Relaxed point defects in AlIn3O6 (Ia-3)

Each is one defect in a periodic cell, named by the atoms that it adds and removes. Nearby atoms may have rearranged, and its site needn't be the most stable one. Unless it was free, the lattice is the bulk crystal's, which may come from another functional.

One interstitial O atom (Al8In24O49, charge -2), relaxed in r2SCAN:
81
Lattice="0 0 -9.8445 0 9.8445 0 9.8445 0 0" pbc="T T T"
O 0.014 0.014 -9.833
In 7.411 5.31 -9.811
In 2.323 9.473 -9.777
In 4.922 2.433 -9.487
In 9.801 7.546 -9.451
O 3.245 1.192 -8.652
O 1.196 3.244 -8.654
O 6.514 3.765 -8.66
O 8.547 1.867 -8.617
O 1.661 6.097 -8.649
O 6.083 6.577 -8.609
O 3.721 8.194 -8.618
O 8.004 8.639 -8.524
O 6.099 1.196 -8.187
O 3.709 3.728 -8.191
O 8.641 6.147 -8.171
O 1.23 8.545 -7.98
In 9.475 0.069 -7.526
Al 2.455 2.454 -7.392
Al 7.348 2.51 -7.39
In 0.36 4.92 -7.413
In 5.255 4.946 -7.388
In 4.557 9.833 -7.39
Al 2.457 7.345 -7.336
Al 7.36 7.413 -7.324
O 1.193 1.194 -6.601
O 8.633 3.786 -6.554
O 3.719 6.103 -6.527
O 6.103 8.683 -6.491
O 8.196 1.227 -6.126
O 3.73 1.654 -6.138
O 6.105 3.317 -6.129
O 1.655 3.708 -6.117
O 6.552 6.151 -6.08
O 1.186 6.513 -6.08
O 8.672 8.209 -6.075
O 3.292 8.632 -6.059
In 9.835 2.457 -5.289
In 4.924 7.411 -5.231
In 2.436 0.359 -4.925
In 7.412 4.614 -4.923
In 2.459 5.254 -4.9
In 7.435 9.511 -4.897
In 4.947 2.456 -4.592
In 0.036 7.411 -4.535
O 6.579 1.237 -3.763
O 1.198 1.659 -3.748
O 8.685 3.356 -3.743
O 3.318 3.717 -3.743
O 8.216 6.16 -3.706
O 3.766 6.551 -3.695
O 6.14 8.215 -3.686
O 1.676 8.641 -3.698
O 3.768 1.184 -3.332
O 6.152 3.765 -3.297
O 1.238 6.082 -3.269
O 8.677 8.673 -3.222
Al 2.512 2.454 -2.5
Al 7.415 2.523 -2.486
In 5.313 0.035 -2.434
In 4.616 4.923 -2.436
In 9.512 4.948 -2.412
Al 2.523 7.359 -2.432
Al 7.416 7.415 -2.43
In 0.396 9.8 -2.3
O 8.641 1.322 -1.843
O 1.229 3.72 -1.652
O 6.161 6.139 -1.631
O 3.772 8.671 -1.636
O 1.869 1.228 -1.301
O 6.149 1.674 -1.206
O 3.789 3.293 -1.214
O 8.208 3.771 -1.176
O 3.356 6.102 -1.164
O 8.674 6.623 -1.169
O 1.322 8.003 -1.206
O 6.626 8.675 -1.171
In 0.071 2.32 -0.372
In 4.949 7.434 -0.335
In 7.547 0.395 -0.045
In 2.459 4.556 -0.012

One interstitial O atom (Al8In24O49, charge -1, atomic moments summing to 0.9 μB), loosely relaxed in r2SCAN:
81
Lattice="0 0 -9.8445 0 9.8445 0 9.8445 0 0" pbc="T T T"
O 0.014 0.012 -9.834
In 7.465 0.384 -9.839
In 7.396 5.3 -9.816
In 2.405 9.483 -9.829
In 4.921 2.449 -9.482
In 9.808 7.458 -9.47
O 3.248 1.199 -8.655
O 6.525 3.757 -8.652
O 1.654 6.111 -8.658
O 8.562 1.828 -8.613
O 1.201 3.264 -8.642
O 6.089 6.58 -8.611
O 3.716 8.196 -8.63
O 8.05 8.629 -8.541
O 6.098 1.198 -8.179
O 3.712 3.735 -8.187
O 8.637 6.131 -8.172
O 1.193 8.594 -8.07
In 9.447 0.068 -7.452
Al 2.46 2.46 -7.385
Al 7.352 2.51 -7.379
In 0.359 4.925 -7.395
In 5.263 4.945 -7.38
Al 2.458 7.359 -7.365
In 4.555 9.838 -7.385
Al 7.365 7.401 -7.327
O 1.192 1.195 -6.599
O 8.635 3.781 -6.544
O 3.716 6.115 -6.547
O 6.109 8.682 -6.509
O 8.181 1.235 -6.106
O 3.735 1.657 -6.133
O 6.106 3.311 -6.12
O 1.653 3.716 -6.109
O 6.56 6.148 -6.078
O 1.19 6.547 -6.108
O 8.671 8.213 -6.079
O 3.271 8.637 -6.091
In 9.837 2.464 -5.281
In 4.921 7.414 -5.246
In 2.448 0.364 -4.929
In 7.408 4.601 -4.91
In 2.464 5.269 -4.912
In 7.421 9.504 -4.894
In 4.951 2.456 -4.576
In 0.033 7.403 -4.544
O 6.599 1.23 -3.733
O 1.2 1.657 -3.744
O 8.681 3.32 -3.716
O 3.312 3.721 -3.744
O 8.218 6.153 -3.713
O 3.766 6.558 -3.703
O 6.136 8.212 -3.69
O 1.689 8.632 -3.719
O 3.762 1.187 -3.316
O 6.156 3.753 -3.275
O 1.236 6.087 -3.278
O 8.679 8.672 -3.226
Al 2.507 2.467 -2.497
Al 7.413 2.508 -2.458
In 5.314 0.029 -2.439
In 4.61 4.924 -2.443
In 9.511 4.944 -2.429
Al 2.519 7.359 -2.444
Al 7.411 7.407 -2.439
In 0.424 9.8 -2.372
O 8.677 1.273 -1.753
O 1.234 3.737 -1.651
O 6.16 6.132 -1.635
O 3.772 8.67 -1.643
O 1.821 1.238 -1.283
O 6.154 1.671 -1.193
O 3.783 3.288 -1.213
O 8.218 3.756 -1.167
O 3.345 6.111 -1.172
O 8.669 6.603 -1.182
O 1.308 8.04 -1.211
O 6.621 8.669 -1.169
In 0.062 2.409 -0.354
In 4.949 7.418 -0.341
In 2.476 4.566 -0.008

O in place of one In atom (Al8In23O49, charge -5), loosely relaxed in r2SCAN:
80
Lattice="0 0 -9.8445 0 9.8445 0 9.8445 0 0" pbc="T T T"
In 2.489 4.529 -9.788
In 7.374 5.316 -9.835
In 7.153 0.386 -9.681
In 2.679 9.476 -9.718
In 0.005 7.43 -9.473
In 4.755 2.13 -9.302
O 1.52 6.061 -8.669
O 3.503 7.795 -8.739
O 2.905 1.337 -8.57
O 8.696 1.65 -8.608
O 1.1 3.335 -8.59
O 6.634 3.817 -8.595
O 6.117 6.635 -8.639
O 8.168 8.666 -8.644
O 3.703 3.746 -8.151
O 8.604 6.159 -8.169
O 1.148 8.648 -8.142
O 6.208 1.343 -8.012
In 9.462 0.025 -7.375
In 0.284 4.927 -7.368
In 5.288 4.937 -7.404
Al 2.433 7.372 -7.377
Al 7.35 7.434 -7.355
Al 2.412 2.454 -7.287
Al 7.367 2.518 -7.346
O 3.704 6.038 -6.558
O 6.195 8.633 -6.555
O 1.128 1.182 -6.486
O 8.616 3.749 -6.497
O 6.1 3.33 -6.058
O 6.571 6.121 -6.101
O 1.157 6.503 -6.116
O 8.71 8.213 -6.123
O 3.124 8.508 -6.071
O 8.204 1.234 -6.033
O 3.585 1.867 -5.981
O 1.553 3.734 -6.049
In 4.868 7.506 -5.376
In 9.831 2.438 -5.198
In 2.538 0.331 -4.997
In 7.307 9.484 -4.954
In 7.356 4.605 -4.879
In 2.504 5.236 -4.926
In 0.043 7.417 -4.577
In 4.935 2.437 -4.536
O 3.781 6.489 -3.773
O 6.585 1.213 -3.68
O 1.228 1.624 -3.69
O 8.67 3.311 -3.669
O 3.273 3.701 -3.658
O 8.233 6.141 -3.719
O 6.104 8.187 -3.724
O 1.654 8.628 -3.74
O 1.222 6.091 -3.286
O 8.682 8.674 -3.317
O 3.754 1.164 -3.23
O 6.147 3.77 -3.248
Al 2.499 7.324 -2.477
Al 7.41 7.424 -2.491
Al 2.505 2.411 -2.415
Al 7.435 2.479 -2.387
In 4.573 4.898 -2.387
In 9.539 4.931 -2.414
In 0.415 9.813 -2.417
In 5.294 0.056 -2.275
O 3.737 8.47 -1.878
O 8.715 1.199 -1.651
O 1.232 3.689 -1.632
O 6.135 6.141 -1.621
O 6.808 8.636 -1.268
O 1.722 1.147 -1.176
O 6.255 1.877 -1.156
O 3.223 6.028 -1.22
O 8.708 6.568 -1.203
O 1.233 8.191 -1.175
O 3.754 3.193 -1.127
O 8.282 3.765 -1.14
In 0.056 2.39 -0.326
In 4.979 7.579 -0.324
O 4.849 0.021 -0.119

O in place of one In atom (Al8In23O49, charge -4, atomic moments summing to 0.9 μB), loosely relaxed in r2SCAN:
80
Lattice="0 0 -9.8445 0 9.8445 0 9.8445 0 0" pbc="T T T"
In 2.492 4.536 -9.791
In 7.372 5.299 -9.837
In 7.181 0.378 -9.695
In 2.66 9.459 -9.748
In 9.844 7.427 -9.478
In 4.774 2.159 -9.31
O 1.539 6.072 -8.664
O 3.509 7.78 -8.738
O 2.902 1.334 -8.577
O 8.679 1.659 -8.603
O 1.114 3.329 -8.588
O 6.609 3.774 -8.604
O 6.118 6.611 -8.645
O 8.177 8.661 -8.645
O 3.703 3.74 -8.154
O 8.609 6.142 -8.177
O 1.153 8.65 -8.155
O 6.21 1.327 -7.996
In 9.469 0.025 -7.37
In 0.294 4.927 -7.366
In 5.277 4.937 -7.401
Al 2.417 7.365 -7.36
Al 7.357 7.426 -7.367
Al 2.406 2.472 -7.278
Al 7.381 2.519 -7.321
O 3.698 6.041 -6.554
O 6.191 8.647 -6.572
O 1.129 1.193 -6.483
O 8.622 3.76 -6.493
O 6.106 3.343 -6.057
O 6.564 6.139 -6.1
O 1.153 6.508 -6.115
O 8.698 8.209 -6.122
O 3.122 8.521 -6.088
O 8.206 1.237 -6.032
O 3.604 1.854 -6.01
O 1.56 3.738 -6.047
In 4.859 7.509 -5.38
In 9.831 2.443 -5.195
In 2.538 0.335 -4.994
In 7.358 4.61 -4.874
In 2.501 5.244 -4.92
In 7.314 9.491 -4.95
In 0.042 7.416 -4.576
In 4.938 2.437 -4.542
O 3.781 6.498 -3.766
O 6.587 1.213 -3.673
O 1.225 1.625 -3.684
O 8.671 3.311 -3.665
O 3.276 3.701 -3.664
O 8.239 6.142 -3.725
O 6.1 8.191 -3.734
O 1.656 8.633 -3.744
O 1.224 6.093 -3.281
O 8.677 8.676 -3.32
O 3.751 1.168 -3.238
O 6.147 3.763 -3.247
Al 2.499 7.331 -2.479
Al 7.414 7.416 -2.496
Al 2.501 2.417 -2.417
Al 7.432 2.479 -2.391
In 4.576 4.9 -2.395
In 9.537 4.932 -2.414
In 0.409 9.815 -2.42
In 5.292 0.054 -2.284
O 3.728 8.494 -1.853
O 8.699 1.186 -1.629
O 1.232 3.697 -1.625
O 6.143 6.135 -1.634
O 6.79 8.633 -1.272
O 1.715 1.155 -1.164
O 6.238 1.857 -1.151
O 3.246 6.047 -1.206
O 8.703 6.564 -1.204
O 1.231 8.19 -1.178
O 3.756 3.198 -1.13
O 8.279 3.754 -1.137
In 0.048 2.399 -0.32
In 4.991 7.553 -0.346
O 4.851 0.014 -0.068
